Relaxed point defects in CuTh2Nb3O12 (C2/c)

Each is one defect in a periodic cell, named by the atoms that it adds and removes. Nearby atoms may have rearranged, and its site needn't be the most stable one. Unless it was free, the lattice is the bulk crystal's, which may come from another functional.

O in place of one Nb atom (Cu6Nb17O73Th12, charge -7), loosely relaxed in r2SCAN:
108
Lattice="0 11.2424 0 2.7814 0 -11.7024 -10.7208 5.6212 -0.1105" pbc="T T T"
O -3.74 7.903 -11.361
O -0.039 2.48 -11.313
O -7.402 13.629 -11.284
O -3.426 5.321 -10.988
Nb -5.248 6.782 -11.037
O -6.976 10.975 -11.01
O -3.146 13.098 -11.049
O 0.12 5.535 -10.857
O -6.979 5.283 -10.772
Nb 1.843 6.718 -10.772
O -6.595 8.012 -10.849
O 0.349 11.006 -10.757
Th -5.3 12.681 -10.718
Th -1.578 7.083 -10.63
O -4.095 10.535 -10.622
Nb -1.408 12.623 -10.465
Th 1.951 1.564 -10.419
O 0.555 8.07 -10.302
Cu -3.099 4.019 -9.629
O -5.167 14.637 -9.435
O -5.165 6.236 -9.157
O -2.369 8.71 -9.165
O -1.862 2.765 -9.063
O -1.908 11.345 -9.089
O -8.449 11.793 -9.138
Nb -6.593 15.743 -8.893
O 0.263 1.517 -8.826
Nb -3.541 10.099 -8.812
Cu 0.735 9.426 -8.741
O -8.275 5.752 -8.63
O -1.625 6.15 -8.555
O -8.302 8.404 -8.623
O -4.987 11.86 -8.548
O -7.908 14.449 -8.51
O -5.022 9.049 -8.24
Cu -7.02 9.665 -8.117
O 0.065 8.07 -7.253
Nb -8.7 7.021 -7.225
Th -1.364 12.772 -7.189
O -6.054 4.944 -7.088
Th -8.527 12.691 -7.053
Th -4.816 7.078 -6.989
O -3.162 10.893 -6.926
O 0.289 10.992 -6.854
O -3.525 13.623 -6.851
Nb -1.23 6.73 -6.821
O -3.163 5.359 -6.705
O 0.493 5.53 -6.733
O -6.713 10.947 -6.702
Nb -4.88 12.405 -6.677
O -6.976 7.478 -6.636
O -2.719 8.005 -6.404
O -6.383 13.549 -6.386
O 0.621 2.468 -6.296
O -8.448 5.823 -5.363
O -8.795 14.486 -5.405
O -1.623 3.274 -5.241
O -5.114 8.922 -5.231
Nb 0.583 10.253 -5.088
Th -6.676 4.269 -4.967
Nb -3.032 4.52 -5.01
O -1.307 5.906 -4.964
Nb -6.557 10.132 -4.929
O -4.757 11.554 -4.924
Th 0.486 4.279 -4.824
O -4.91 6.093 -4.823
Th -2.955 9.809 -4.813
O -8.405 11.68 -4.834
O -1.316 11.664 -4.822
O -8.035 9.004 -4.678
O -0.816 8.968 -4.689
O -4.54 3.41 -4.638
O -6.884 13.664 -3.357
O 0.31 2.348 -3.265
O -3.209 7.952 -3.288
O -3.064 5.18 -3.157
O 0.558 10.811 -3.183
O -6.558 10.844 -3.129
Nb -4.663 6.798 -2.989
Cu -8.315 7.844 -3.035
Nb -8.245 12.426 -3.009
Cu -4.588 13.453 -3.012
Nb -1.093 1.141 -2.949
O -6.347 5.221 -2.865
Cu -1.101 7.837 -2.939
O -9.847 10.802 -2.854
O -2.75 10.814 -2.704
O -9.7 13.575 -2.7
O -2.499 2.347 -2.636
O -6.021 8.041 -2.646
O -8.373 9.019 -1.383
O -4.876 3.372 -1.348
O -4.501 6.05 -1.157
O -1.371 8.966 -1.188
O -8.005 11.699 -1.179
Th -9.953 15.434 -1.182
Th -2.678 4.284 -1.076
Nb -6.344 4.502 -1.066
O -8.158 5.919 -1.074
O -0.864 11.673 -1.079
Th -6.226 9.875 -1.036
Nb -9.874 10.137 -1.009
O -0.876 5.911 -0.935
Nb -2.766 10.258 -0.8
O -7.79 14.536 -0.767
O -0.567 3.275 -0.659
O -4.103 8.863 -0.571
O -4.46 11.437 -0.604

O in place of one Nb atom (Cu6Nb17O73Th12, charge -4, atomic moments summing to 0.9 μB), loosely relaxed in r2SCAN:
108
Lattice="0 11.2424 0 2.7814 0 -11.7024 -10.7208 5.6212 -0.1105" pbc="T T T"
O -0.207 2.231 -11.652
O -7.379 13.655 -11.306
O -3.809 8.027 -11.184
O -3.441 5.4 -10.971
O -6.887 11.003 -11.022
O 0.092 5.647 -10.912
Nb -5.275 6.823 -10.935
Nb 1.809 6.807 -10.821
O 0.187 11.019 -10.781
Nb -1.566 12.447 -10.816
Th -5.293 12.726 -10.758
O -7.144 5.345 -10.704
O -3.745 10.813 -10.687
Th -1.634 7.1 -10.64
O -6.634 8.074 -10.517
O -3.031 13.623 -10.542
O 0.525 8.142 -10.415
Th 1.781 1.773 -10.338
O 0.188 3.398 -9.51
O -5.482 14.567 -9.318
O -0.321 2.092 -9.16
O -1.962 8.973 -9.19
O -8.466 11.893 -9.198
O -5.189 6.151 -9.132
O -1.863 11.628 -9.017
Nb -3.324 10.183 -8.864
Nb -6.848 15.79 -8.874
Cu -3.465 3.337 -8.848
Cu 0.317 9.29 -8.743
O -1.789 6.257 -8.552
Cu -6.614 8.96 -8.589
O -4.97 11.752 -8.606
O -8.456 6.004 -8.534
O -8.398 8.559 -8.496
O -8.22 14.601 -8.472
O -4.714 8.933 -8.387
O 0.05 8.01 -7.164
O -3.504 13.579 -7.16
O -6.278 5.073 -7.064
Th -8.535 12.644 -7.087
Th -4.672 6.956 -6.998
Nb -8.496 7.058 -6.952
Th -1.363 12.649 -6.969
O -3.066 10.844 -6.936
O 0.457 5.469 -6.764
Nb -1.211 6.636 -6.804
O -6.763 7.833 -6.812
O -6.683 10.878 -6.76
O 0.235 10.966 -6.767
Nb -4.929 12.346 -6.756
O -3.137 5.2 -6.705
O -6.383 13.543 -6.52
O 0.65 2.418 -6.376
O -2.684 7.921 -6.332
O -8.751 14.518 -5.389
O -1.619 3.182 -5.276
O -8.343 5.922 -5.335
O -5.058 8.832 -5.174
Nb -3.015 4.443 -4.953
Nb -6.547 10.014 -5.038
Nb 0.575 10.187 -5.014
O -4.752 11.488 -5.043
Th -6.625 4.2 -4.93
O -1.314 5.819 -4.918
O -8.456 11.657 -4.892
Th 0.49 4.25 -4.81
O -4.882 5.988 -4.836
O -8.066 8.91 -4.773
Th -2.958 9.744 -4.779
O -1.356 11.635 -4.767
O -4.493 3.254 -4.744
O -0.792 8.941 -4.614
O -6.823 13.577 -3.388
O 0.287 2.362 -3.227
O -3.204 7.893 -3.245
O -6.597 10.748 -3.247
O 0.628 10.823 -3.175
O -3.126 5.117 -3.121
Nb -8.239 12.384 -3.054
Nb -4.683 6.763 -3
Cu -8.314 7.837 -3.027
Cu -4.671 13.478 -2.961
Nb -1.134 1.167 -2.903
Cu -1.035 7.681 -2.878
O -6.405 5.201 -2.846
O -9.802 10.779 -2.85
O -2.528 2.383 -2.681
O -6.092 7.969 -2.666
O -2.795 10.796 -2.687
O -9.655 13.566 -2.684
O -4.948 3.38 -1.302
O -8.475 8.932 -1.278
O -4.546 6.063 -1.161
O -1.359 8.965 -1.189
O -7.93 11.683 -1.206
Th -6.324 9.8 -1.136
O -0.894 11.679 -1.084
Th -9.942 15.48 -1.146
Th -2.749 4.274 -1.021
Nb -6.366 4.566 -0.997
O -0.862 5.929 -0.972
O -8.206 5.952 -0.957
Nb -9.922 10.163 -0.991
Nb -2.76 10.187 -0.832
O -4.624 11.469 -0.777
O -7.784 14.545 -0.706
O -4.17 8.892 -0.619
O -0.619 3.31 -0.518

Cu in place of one O atom (Cu7Nb18O71Th12, charge +1), loosely relaxed in r2SCAN:
108
Lattice="0 11.2424 0 2.7814 0 -11.7024 -10.7208 5.6212 -0.1105" pbc="T T T"
O -7.36 13.64 -11.195
O -0.215 2.451 -11.129
O -3.778 8.037 -11.142
O -6.973 11.001 -10.966
O -3.391 5.402 -10.896
Nb -5.238 6.819 -10.9
Nb 1.917 6.777 -10.855
O 0.129 11.058 -10.943
Nb -1.67 12.463 -10.892
O -7.145 5.27 -10.704
O 0.026 5.266 -10.652
Th -1.648 7.094 -10.654
O -3.543 10.907 -10.682
Th -5.233 12.721 -10.687
Th 1.914 1.469 -10.623
O -6.666 8.011 -10.585
O 0.498 7.99 -10.53
O -3.09 13.657 -10.487
O -1.851 8.984 -9.17
O -5.46 14.604 -9.201
O 1.724 3.355 -9.138
O -5.234 6.157 -9.084
O -1.654 11.79 -9.054
O 1.939 6.146 -9.023
Nb -6.868 15.786 -8.851
Cu -3.283 3.552 -8.794
Nb 0.311 4.538 -8.802
Cu -6.841 9.123 -8.839
Cu 0.308 9.089 -8.778
Nb -3.263 10.172 -8.833
O -1.333 6.147 -8.571
O -8.5 6.15 -8.631
O -4.927 11.769 -8.596
O -4.678 8.986 -8.484
O -8.279 14.599 -8.507
O -1.096 3.357 -8.436
O -7.056 7.992 -7.105
O -3.468 13.615 -7.122
O -6.587 5.271 -6.999
Th -4.911 7.103 -6.998
O 0.11 7.981 -7.04
O -3.013 10.889 -6.968
Th -8.457 12.699 -7.03
Th -1.318 12.701 -6.967
O 0.585 5.261 -6.945
O -3.178 5.389 -6.758
Nb -8.474 6.776 -6.798
Nb -4.888 12.425 -6.783
Nb -1.321 6.791 -6.748
O -6.699 11.013 -6.718
O 0.411 10.974 -6.706
O -2.768 8.026 -6.504
O -6.337 13.651 -6.54
O 0.802 2.391 -6.45
O -1.587 3.237 -5.27
O -5.131 8.889 -5.292
O -8.714 14.458 -5.328
O -8.343 5.865 -5.091
Nb -3.006 4.509 -5.049
O -1.192 5.885 -5.04
Nb -6.606 10.081 -5.032
Nb 0.568 10.085 -5.001
O -4.685 11.592 -4.999
O -8.524 11.611 -4.863
O -4.444 3.327 -4.786
Th -6.596 4.158 -4.829
Th 0.539 4.177 -4.789
O -4.939 6.032 -4.818
Th -2.993 9.758 -4.823
O -1.312 11.6 -4.786
O -8.025 8.882 -4.734
O -0.86 8.88 -4.683
Cu -3.927 12.817 -3.672
O 0.378 2.28 -3.273
O -3.227 7.892 -3.285
O -6.883 13.556 -3.28
O -3.028 5.121 -3.2
O 0.546 10.729 -3.156
O -6.6 10.761 -3.235
Nb -4.658 6.714 -2.977
Cu -8.211 7.74 -2.989
Nb -8.292 12.344 -3.009
Nb -0.998 1.08 -2.946
Cu -1.102 7.729 -2.935
O -9.896 10.726 -2.792
O -6.343 5.16 -2.744
O -2.758 10.757 -2.713
O -9.717 13.511 -2.662
O -2.451 2.292 -2.609
O -6.067 7.904 -2.618
Cu -5.29 13.572 -1.686
O -8.46 8.893 -1.259
O -1.313 8.9 -1.183
O -8 11.627 -1.163
Th -9.873 15.412 -1.157
Th -2.712 4.15 -1.125
O -4.452 5.873 -1.115
Th -6.325 9.798 -1.135
O -0.799 11.616 -1.091
Nb -9.893 10.092 -0.96
O -4.684 11.631 -0.951
Nb -6.335 4.557 -0.916
O -8.175 5.913 -0.91
O -1.026 5.868 -0.862
Nb -2.734 10.092 -0.91
O -4.196 8.883 -0.651
O -7.742 14.504 -0.656
O -0.609 3.222 -0.622

Cu in place of one O atom (Cu7Nb18O71Th12, charge +3), loosely relaxed in r2SCAN:
108
Lattice="0 11.2424 0 2.7814 0 -11.7024 -10.7208 5.6212 -0.1105" pbc="T T T"
O -7.383 13.634 -11.182
O -3.802 8.079 -11.116
O -0.095 2.438 -11.024
Nb -1.521 12.441 -11.032
Nb -5.222 6.804 -10.883
O -6.974 11.004 -10.915
O -0.01 11.107 -10.945
O -3.411 5.447 -10.8
Nb 1.873 6.784 -10.796
O -3.572 11.087 -10.77
O -7.039 5.275 -10.695
Th -5.346 12.691 -10.682
Th 1.985 1.46 -10.568
O 0.011 5.296 -10.597
Th -1.663 7.139 -10.625
O -6.647 8.016 -10.559
O 0.493 8.045 -10.481
O -1.875 9.168 -9.264
O -1.889 12.11 -9.195
O -5.205 14.674 -9.231
O 1.624 3.295 -9.061
O -5.201 6.217 -9.054
O 1.903 6.114 -8.991
Nb -3.344 10.269 -8.878
Nb 0.264 4.54 -8.762
Cu -6.748 9.109 -8.825
Nb -6.726 15.768 -8.828
Cu 0.079 9.102 -8.735
Cu -3.295 3.789 -8.623
O -8.431 6.071 -8.606
O -4.969 11.804 -8.603
O -1.368 6.227 -8.544
O -4.687 9.036 -8.482
O -8.019 14.483 -8.528
O -1.261 3.482 -8.424
O -7.055 7.99 -7.111
O 0.124 8.019 -7.059
O -6.48 5.231 -6.983
O -2.987 10.915 -7.022
Th -8.462 12.708 -7.007
Th -1.35 12.753 -6.961
O -3.5 13.598 -7.037
O 0.514 5.29 -6.916
Th -4.893 7.104 -6.948
Nb -8.496 6.801 -6.809
O -3.17 5.386 -6.729
Nb -1.302 6.808 -6.711
O -6.72 11.001 -6.694
O 0.379 11.005 -6.72
Nb -4.909 12.407 -6.748
O 0.767 2.41 -6.473
O -2.757 8.042 -6.507
O -6.33 13.635 -6.457
O -5.135 8.867 -5.267
O -8.721 14.48 -5.317
O -1.618 3.242 -5.243
O -8.333 5.882 -5.119
Nb -3.02 4.542 -4.991
O -1.217 5.903 -4.985
Nb -6.627 10.033 -5.032
Nb 0.563 10.109 -5.009
O -4.657 11.556 -4.992
Th -6.593 4.163 -4.805
Th 0.506 4.165 -4.774
O -4.914 6.01 -4.761
Th -2.986 9.748 -4.848
O -8.586 11.601 -4.847
O -1.321 11.622 -4.781
O -4.437 3.328 -4.715
O -8.06 8.854 -4.749
O -0.85 8.889 -4.695
Cu -3.81 12.816 -3.753
O -3.228 7.885 -3.27
O -6.937 13.521 -3.282
O 0.35 2.275 -3.238
O -6.64 10.712 -3.234
O -3.022 5.104 -3.116
O 0.552 10.736 -3.147
Cu -8.225 7.736 -2.997
Nb -8.395 12.307 -3.004
Nb -1.016 1.066 -2.919
Nb -4.632 6.688 -2.906
Cu -1.121 7.692 -2.945
O -9.947 10.718 -2.768
O -2.706 10.687 -2.724
O -9.771 13.512 -2.656
O -6.102 4.909 -2.627
O -6.115 7.808 -2.586
O -2.489 2.252 -2.522
Cu -5.602 12.803 -2.126
O -8.507 8.858 -1.247
O -1.313 8.856 -1.164
O -8.093 11.579 -1.157
Th -6.373 9.74 -1.138
Th -9.875 15.408 -1.147
Th -2.74 4.158 -1.031
O -4.419 5.915 -1.021
O -4.633 11.532 -1.038
O -0.826 11.567 -1.042
O -8.041 5.825 -0.9
Nb -2.733 10.034 -0.949
Nb -9.916 10.09 -0.929
Nb -6.343 4.497 -0.762
O -1.044 5.848 -0.79
O -4.207 8.859 -0.68
O -0.625 3.22 -0.572
O -7.77 14.453 -0.567
O -5.086 3.013 -0.373

Cu in place of one O atom (Cu7Nb18O71Th12, charge -1, atomic moments summing to 1.8 μB), loosely relaxed in r2SCAN:
108
Lattice="0 11.2424 0 2.7814 0 -11.7024 -10.7208 5.6212 -0.1105" pbc="T T T"
O -0.165 2.475 -11.221
O -7.382 13.642 -11.173
O -3.789 8.036 -11.147
O -6.965 11.003 -10.963
Nb -1.69 12.461 -10.974
Nb -5.206 6.756 -10.923
O 0.158 11.058 -10.929
O -3.415 5.403 -10.814
Nb 1.915 6.777 -10.84
O -7.157 5.252 -10.697
Th -1.676 7.068 -10.656
O -3.556 10.914 -10.717
Th -5.193 12.771 -10.711
Th 1.898 1.495 -10.631
O 0.033 5.262 -10.63
O -6.647 7.972 -10.614
O 0.485 7.968 -10.509
O -3.104 13.79 -10.527
O -1.831 9.009 -9.169
O -5.514 14.581 -9.162
O 1.722 3.355 -9.138
O -5.284 6.143 -9.056
O 1.942 6.143 -8.998
O -1.78 11.84 -9.046
Cu -6.732 9.069 -8.904
Nb -3.238 10.207 -8.852
Cu -3.219 3.544 -8.793
Nb 0.332 4.548 -8.787
Cu 0.295 9.089 -8.77
Nb -6.883 15.798 -8.841
O -8.512 6.167 -8.628
O -4.914 11.778 -8.598
O -1.321 6.154 -8.548
O -4.657 9 -8.471
O -8.313 14.618 -8.477
O -1.073 3.366 -8.416
O -7.057 8.007 -7.127
O -3.474 13.631 -7.122
O -6.617 5.283 -6.977
Th -4.914 7.104 -6.997
O 0.106 7.99 -7.016
O -3.016 10.89 -6.956
Th -8.459 12.715 -7.018
Th -1.32 12.702 -6.989
O 0.586 5.273 -6.924
O -3.177 5.401 -6.755
Nb -8.469 6.787 -6.8
Nb -4.889 12.433 -6.789
Nb -1.324 6.797 -6.732
O -6.702 11.035 -6.722
O 0.422 10.978 -6.718
O 0.801 2.394 -6.453
O -2.769 8.03 -6.492
O -6.342 13.658 -6.519
O -1.595 3.247 -5.278
O -5.141 8.903 -5.304
O -8.721 14.471 -5.317
O -8.352 5.881 -5.077
Nb -3.014 4.521 -5.045
O -1.199 5.884 -5.026
Nb -6.611 10.095 -5.04
Nb 0.558 10.096 -5.002
O -4.682 11.599 -5.001
O -8.53 11.612 -4.863
O -4.447 3.323 -4.793
Th -6.599 4.168 -4.799
Th 0.535 4.174 -4.789
O -4.951 6.029 -4.821
O -8.027 8.892 -4.77
Th -2.999 9.773 -4.814
O -1.28 11.602 -4.814
O -0.866 8.885 -4.675
Cu -3.893 12.845 -3.697
O 0.408 2.264 -3.297
O -3.277 7.905 -3.298
O -6.902 13.541 -3.294
O -3.046 5.121 -3.203
O 0.555 10.724 -3.157
O -6.599 10.751 -3.241
Cu -8.225 7.721 -3.011
Nb -8.32 12.348 -3.005
Nb -0.992 1.068 -2.95
Nb -4.687 6.689 -2.943
Cu -1.149 7.793 -2.901
O -9.912 10.734 -2.804
O -6.186 5.03 -2.707
O -2.655 10.76 -2.743
O -9.739 13.513 -2.666
O -2.413 2.317 -2.643
O -6.123 7.863 -2.634
Cu -5.25 13.409 -1.714
O -8.468 8.912 -1.284
O -1.35 8.924 -1.177
O -8.006 11.621 -1.177
Th -2.747 4.15 -1.102
O -4.383 5.96 -1.085
Th -6.328 9.777 -1.138
O -0.78 11.652 -1.09
Th -9.884 15.408 -1.141
Nb -9.892 10.11 -0.957
O -4.59 11.472 -1.05
O -8.178 5.909 -0.919
Nb -2.795 10.119 -0.897
Nb -6.257 4.401 -0.838
O -1.023 5.875 -0.847
O -0.601 3.242 -0.634
O -4.212 8.847 -0.627
O -7.847 14.469 -0.624

Cu in place of one O atom (Cu7Nb18O71Th12, charge -3), loosely relaxed in r2SCAN:
108
Lattice="0 11.2424 0 2.7814 0 -11.7024 -10.7208 5.6212 -0.1105" pbc="T T T"
O -3.756 7.935 -11.279
O -0.076 2.322 -11.213
O -7.322 13.606 -11.152
O -6.941 10.981 -10.959
Nb -5.055 6.578 -10.942
Nb 1.955 6.775 -10.837
Nb -1.276 12.129 -10.837
O -7.044 5.181 -10.708
O -3.31 5.342 -10.717
O -6.569 7.949 -10.687
O -3.66 10.702 -10.659
O 0.452 10.901 -10.662
Th -5.138 12.694 -10.703
O -2.973 13.383 -10.692
Th 2.111 1.478 -10.633
O -0.003 5.189 -10.633
Th -1.655 7.05 -10.634
O 0.504 7.905 -10.457
O -5.384 14.546 -9.189
O 1.716 3.311 -9.123
O -1.899 8.897 -9.147
Cu -3.158 3.379 -9.009
O -5.308 6.111 -9.007
O 1.941 6.091 -9.01
O -1.712 11.639 -8.976
Cu -6.726 8.928 -8.931
Cu 0.41 9.217 -8.852
Nb 0.32 4.499 -8.786
Nb -3.282 10.122 -8.82
Nb -6.776 15.758 -8.844
O -8.425 6.105 -8.619
O -4.952 11.715 -8.588
O -1.101 3.293 -8.495
O -1.317 6.109 -8.534
O -8.218 14.573 -8.508
O -4.689 8.921 -8.439
O -3.491 13.581 -7.163
O -7.07 7.984 -7.104
O 0.103 7.995 -7.107
O -6.574 5.233 -6.96
Th -4.915 7.073 -6.992
Th -8.476 12.695 -7.046
Th -1.357 12.684 -6.97
O 0.582 5.234 -6.939
O -3.051 10.867 -6.938
O -3.156 5.394 -6.754
Nb -8.492 6.771 -6.82
Nb -4.911 12.392 -6.781
Nb -1.331 6.818 -6.747
O -6.771 10.992 -6.74
O 0.391 10.992 -6.745
O 0.782 2.389 -6.484
O -2.785 8.027 -6.492
O -6.356 13.627 -6.536
O -8.761 14.488 -5.402
O -1.603 3.253 -5.314
O -5.168 8.856 -5.287
O -8.366 5.878 -5.108
O -1.19 5.886 -5.054
Nb -6.619 10.078 -5.05
O -4.776 11.503 -5.067
Nb -3.006 4.533 -5.048
Nb 0.52 10.087 -5.029
O -4.87 6.005 -4.854
O -8.596 11.602 -4.889
O -4.427 3.292 -4.805
Th 0.533 4.135 -4.777
Th -6.62 4.164 -4.838
Th -3.05 9.816 -4.786
O -1.361 11.619 -4.837
O -8.04 8.87 -4.728
O -0.905 8.882 -4.734
O 0.356 2.226 -3.352
O -7.074 13.601 -3.422
O -3.258 7.925 -3.304
O -6.656 10.776 -3.264
O -3.008 5.149 -3.196
O 0.502 10.701 -3.204
Nb -4.681 6.711 -2.988
Cu -8.317 7.605 -2.975
Nb -8.362 12.326 -3.03
Cu -4.515 13.818 -2.963
Nb -1.093 1.074 -2.944
O -6.305 5.249 -2.872
Cu -1.209 7.879 -2.878
O -9.937 10.714 -2.797
O -6.053 7.946 -2.664
O -2.65 10.796 -2.744
O -9.796 13.48 -2.668
O -2.397 2.392 -2.633
O -8.443 8.933 -1.36
O -8.36 5.94 -1.155
Th -6.302 9.778 -1.151
O -8 11.656 -1.178
Th -10.004 15.361 -1.173
Th -2.739 4.159 -1.093
O -4.495 5.931 -1.129
O -1.37 8.948 -1.12
O -0.801 11.68 -1.09
O -4.689 11.48 -0.956
Nb -6.598 4.813 -0.946
Nb -9.872 10.075 -0.949
Cu -5.36 13.755 -0.883
O -1.033 5.875 -0.828
Nb -2.896 10.238 -0.833
O -0.604 3.255 -0.645
O -7.808 14.583 -0.601
O -4.192 8.85 -0.539

Cu in place of one O atom (Cu7Nb18O71Th12, charge +2, atomic moments summing to 0.8 μB), loosely relaxed in r2SCAN:
108
Lattice="0 11.2424 0 2.7814 0 -11.7024 -10.7208 5.6212 -0.1105" pbc="T T T"
O -7.344 13.626 -11.171
O -3.799 8.059 -11.121
O -0.078 2.467 -11.05
Nb -1.634 12.539 -11.028
Nb -5.233 6.811 -10.879
O -6.961 11.001 -10.91
O 0.013 11.081 -10.944
O -3.408 5.452 -10.798
Nb 1.897 6.792 -10.792
O -7.042 5.258 -10.689
O -3.643 10.934 -10.744
Th -5.281 12.675 -10.686
Th 1.93 1.444 -10.583
O 0.011 5.305 -10.596
Th -1.657 7.139 -10.621
O -6.667 8.003 -10.561
O 0.505 8.034 -10.46
O -1.873 9.128 -9.222
O -1.921 12.095 -9.17
O -5.196 14.668 -9.23
O 1.632 3.295 -9.052
O -5.208 6.211 -9.051
O 1.91 6.104 -8.987
Nb -3.336 10.242 -8.868
Nb 0.265 4.534 -8.774
Cu -6.764 9.094 -8.831
Nb -6.72 15.762 -8.833
Cu -3.274 3.736 -8.701
Cu 0.112 9.116 -8.735
O -8.431 6.064 -8.606
O -4.963 11.799 -8.592
O -1.269 3.47 -8.457
O -1.372 6.22 -8.54
O -4.69 9.018 -8.462
O -8.025 14.484 -8.525
O -7.054 7.983 -7.105
O 0.122 8.013 -7.055
O -6.476 5.224 -6.986
O -3.005 10.913 -6.995
Th -8.463 12.701 -7.009
Th -1.359 12.736 -6.979
O -3.502 13.6 -7.03
O 0.512 5.276 -6.925
Th -4.89 7.102 -6.947
Nb -8.5 6.798 -6.818
O -3.166 5.393 -6.722
Nb -1.308 6.805 -6.708
O -6.723 10.995 -6.692
O 0.375 10.99 -6.728
Nb -4.903 12.401 -6.746
O 0.76 2.402 -6.485
O -2.756 8.044 -6.491
O -6.332 13.625 -6.459
O -1.617 3.239 -5.252
O -5.133 8.866 -5.259
O -8.723 14.474 -5.321
O -8.338 5.875 -5.13
Nb -3.02 4.537 -4.992
O -1.212 5.892 -4.989
Nb -6.627 10.027 -5.032
Nb 0.558 10.102 -5.011
O -4.669 11.553 -4.98
O -8.597 11.601 -4.852
Th -6.594 4.164 -4.815
Th 0.504 4.158 -4.777
O -4.913 6.016 -4.771
O -8.063 8.85 -4.759
Th -2.985 9.756 -4.821
O -1.307 11.61 -4.785
O -4.441 3.328 -4.716
O -0.851 8.882 -4.68
Cu -3.812 12.813 -3.746
O 0.367 2.267 -3.254
O -3.226 7.897 -3.258
O -6.947 13.531 -3.296
O -6.659 10.712 -3.239
O 0.565 10.724 -3.151
O -3.031 5.109 -3.124
Cu -8.228 7.738 -2.991
Nb -8.397 12.304 -3.008
Nb -1.008 1.063 -2.919
Nb -4.635 6.696 -2.917
Cu -1.128 7.732 -2.901
O -9.938 10.715 -2.77
O -6.126 4.953 -2.657
O -2.69 10.717 -2.708
O -6.116 7.819 -2.598
O -9.769 13.508 -2.645
O -2.466 2.268 -2.547
Cu -5.623 12.815 -2.138
O -8.502 8.863 -1.24
O -8.086 11.587 -1.159
O -1.311 8.89 -1.123
Th -6.364 9.742 -1.129
Th -9.866 15.407 -1.139
Th -2.742 4.145 -1.02
O -4.427 5.937 -1.034
O -4.655 11.565 -1.035
O -0.783 11.594 -1.05
O -8.059 5.845 -0.902
Nb -9.914 10.092 -0.922
Nb -2.75 10.068 -0.904
Nb -6.338 4.541 -0.783
O -1.03 5.864 -0.782
O -4.212 8.864 -0.66
O -0.616 3.225 -0.579
O -7.735 14.463 -0.574
O -5.033 3.118 -0.461

Cu in place of one O atom (Cu7Nb18O71Th12, charge -2, atomic moments summing to 0.9 μB), loosely relaxed in r2SCAN:
108
Lattice="0 11.2424 0 2.7814 0 -11.7024 -10.7208 5.6212 -0.1105" pbc="T T T"
O -0.111 2.376 -11.181
O -3.75 8.006 -11.237
O -7.328 13.593 -11.188
O -6.928 10.97 -10.961
Nb -5.068 6.652 -10.937
Nb -1.45 12.27 -10.852
Nb 1.954 6.741 -10.837
O 0.274 10.955 -10.804
O -7.089 5.179 -10.727
O -3.33 5.41 -10.694
O -6.623 7.983 -10.706
O -3.571 10.811 -10.672
Th -5.172 12.702 -10.689
Th 2.056 1.471 -10.644
O 0.004 5.226 -10.631
Th -1.638 7.075 -10.631
O -3.008 13.52 -10.608
O 0.543 7.948 -10.502
O -1.852 8.944 -9.162
O -5.385 14.576 -9.187
O 1.664 3.296 -9.133
O -5.346 6.139 -9.028
O 1.943 6.087 -9.009
O -1.715 11.713 -8.982
Cu -3.24 3.523 -8.907
Cu -6.707 8.921 -8.931
Nb -6.803 15.77 -8.862
Nb 0.295 4.507 -8.778
Cu 0.422 9.118 -8.803
Nb -3.254 10.142 -8.828
O -8.467 6.098 -8.636
O -4.948 11.722 -8.598
O -1.145 3.336 -8.464
O -1.309 6.136 -8.535
O -4.659 8.933 -8.466
O -8.219 14.558 -8.509
O -7.074 7.981 -7.126
O 0.112 7.977 -7.081
O -3.504 13.583 -7.12
O -6.584 5.24 -6.977
Th -4.911 7.073 -7.006
O -3.036 10.864 -6.952
Th -8.47 12.677 -7.031
Th -1.362 12.704 -6.954
O 0.57 5.229 -6.925
O -3.145 5.376 -6.759
Nb -8.499 6.772 -6.83
Nb -4.912 12.375 -6.774
Nb -1.327 6.803 -6.73
O -6.766 10.977 -6.739
O 0.376 10.996 -6.74
O 0.781 2.394 -6.473
O -2.781 8.016 -6.507
O -6.352 13.614 -6.524
O -8.752 14.483 -5.397
O -1.601 3.252 -5.284
O -5.169 8.838 -5.302
O -8.372 5.878 -5.121
O -4.772 11.479 -5.068
Nb -3.013 4.524 -5.036
O -1.195 5.89 -5.017
Nb -6.615 10.065 -5.046
Nb 0.528 10.082 -5.038
O -4.858 6 -4.863
O -8.575 11.583 -4.875
O -4.434 3.295 -4.764
Th 0.535 4.132 -4.758
Th -6.618 4.173 -4.845
O -0.898 8.879 -4.752
Th -3.045 9.793 -4.808
O -1.38 11.62 -4.819
O -8.035 8.857 -4.717
O -7.046 13.596 -3.414
O 0.339 2.216 -3.324
O -3.222 7.884 -3.341
O -6.63 10.768 -3.255
O -3.016 5.13 -3.178
O 0.507 10.687 -3.203
Nb -4.665 6.708 -3
Cu -8.333 7.629 -2.973
Cu -1.147 7.719 -2.987
Nb -8.322 12.31 -3.016
Nb -1.103 1.056 -2.944
O -6.324 5.275 -2.886
Cu -4.537 13.777 -2.933
O -9.904 10.692 -2.763
O -6.016 7.961 -2.665
O -2.661 10.731 -2.741
O -9.772 13.456 -2.674
O -2.431 2.339 -2.602
O -8.401 8.928 -1.35
O -1.337 8.846 -1.23
O -7.936 11.672 -1.159
Th -9.931 15.357 -1.198
Th -2.754 4.142 -1.081
O -4.531 5.914 -1.125
O -8.377 5.976 -1.148
Th -6.254 9.781 -1.149
O -0.83 11.585 -1.089
Nb -6.592 4.925 -0.938
Nb -9.865 10.021 -0.93
Nb -2.744 10.09 -0.864
O -4.523 11.368 -0.9
Cu -5.5 13.827 -0.883
O -1.027 5.829 -0.82
O -0.614 3.208 -0.667
O -4.151 8.773 -0.614
O -7.754 14.622 -0.601
